Relaxed structures: I41/amd YSi2(001) on F-43m ZnSe(100)

2 cells of YSi2(001) on 2 of ZnSe(100), with [110] along [001]; the film is strained by +1.0% and +1.0% in the plane and −1.4% along its normal. The learned potential PET-MAD placed the film on the substrate, for up to three pairs of terminations. DFT then relaxed up to 6 Å on each side of the interface, with the rest of the substrate held and the rest of the film rigid, and the same atoms of each slab alone.

The strained slab of I41/amd YSi2(001) alone (16 Si and 8 Y atoms), relaxed in r2SCAN+rVV10:
24
Lattice="3.9914 3.9914 0 -3.9914 3.9914 0 0 0 25.92" pbc="T T F"
Si -1.993 2.302 6.603
Si 1.998 2.302 6.603
Y 0.002 0.306 7.721
Y 0.002 4.298 7.721
Si -1.994 2.301 8.863
Si 1.998 2.301 8.863
Si -1.993 4.297 10.066
Si 1.998 4.297 10.066
Y 0.002 2.302 11.261
Y 0.002 6.293 11.261
Si -1.994 4.295 12.347
Si 1.998 4.295 12.347
Si 0.004 0.31 13.566
Si 0.004 4.302 13.566
Y -1.993 2.304 14.681
Y 1.999 2.304 14.681
Si 0.002 0.305 15.866
Si 0.002 4.296 15.866
Si 0.003 2.3 17.092
Si 0.003 6.291 17.092
Y -1.996 4.293 18.291
Y 1.996 4.293 18.291
Si -0.002 2.295 19.373
Si -0.002 6.286 19.373

The interface (14 Se, 16 Si, 8 Y and 14 Zn atoms), relaxed in r2SCAN+rVV10:
52
Lattice="3.9914 3.9914 0 -3.9914 3.9914 0 0 0 46.08" pbc="T T F"
Zn 1.99 2.002 6.947
Se -0.246 1.996 7.07
Se 0.238 5.988 7.066
Zn -0.005 3.993 8.533
Zn 3.988 3.991 8.532
Se -2 4.002 9.962
Se 1.991 3.98 9.961
Zn -1.996 1.996 11.373
Zn 1.996 1.996 11.373
Se 0 1.996 12.784
Se 0 5.987 12.784
Zn 0 0 14.196
Zn 0 3.991 14.196
Se -1.996 3.991 15.607
Se 1.996 3.991 15.607
Zn -1.996 1.996 17.018
Zn 1.996 1.996 17.018
Se 0 1.996 18.429
Se 0 5.987 18.429
Zn -3.99 3.991 19.849
Zn 0.002 3.991 19.833
Se -1.982 3.991 21.249
Se 1.986 3.99 21.251
Zn -1.993 1.995 22.67
Zn -1.993 5.985 22.67
Se 0.002 1.795 24.081
Se 0.003 6.181 24.082
Zn 0.005 3.988 24.985
Si -2.089 3.987 26.305
Si 2.099 3.987 26.305
Y 0.005 1.97 27.283
Y 0.005 6.004 27.283
Si -1.948 3.986 28.573
Si 1.958 3.986 28.573
Si -1.99 1.991 29.763
Si -1.99 5.982 29.763
Y -3.986 3.986 30.944
Y 0.005 3.986 30.979
Si -1.99 5.979 32.043
Si 2.001 5.98 32.043
Si 0.007 1.995 33.263
Si 0.007 5.986 33.263
Y -1.989 3.988 34.377
Y 2.002 3.988 34.377
Si 0.006 1.989 35.562
Si 0.006 5.981 35.562
Si 0.006 3.984 36.788
Si 0.006 7.975 36.788
Y -1.992 5.978 37.987
Y 1.999 5.978 37.987
Si 0.002 3.979 39.069
Si 0.002 7.97 39.069
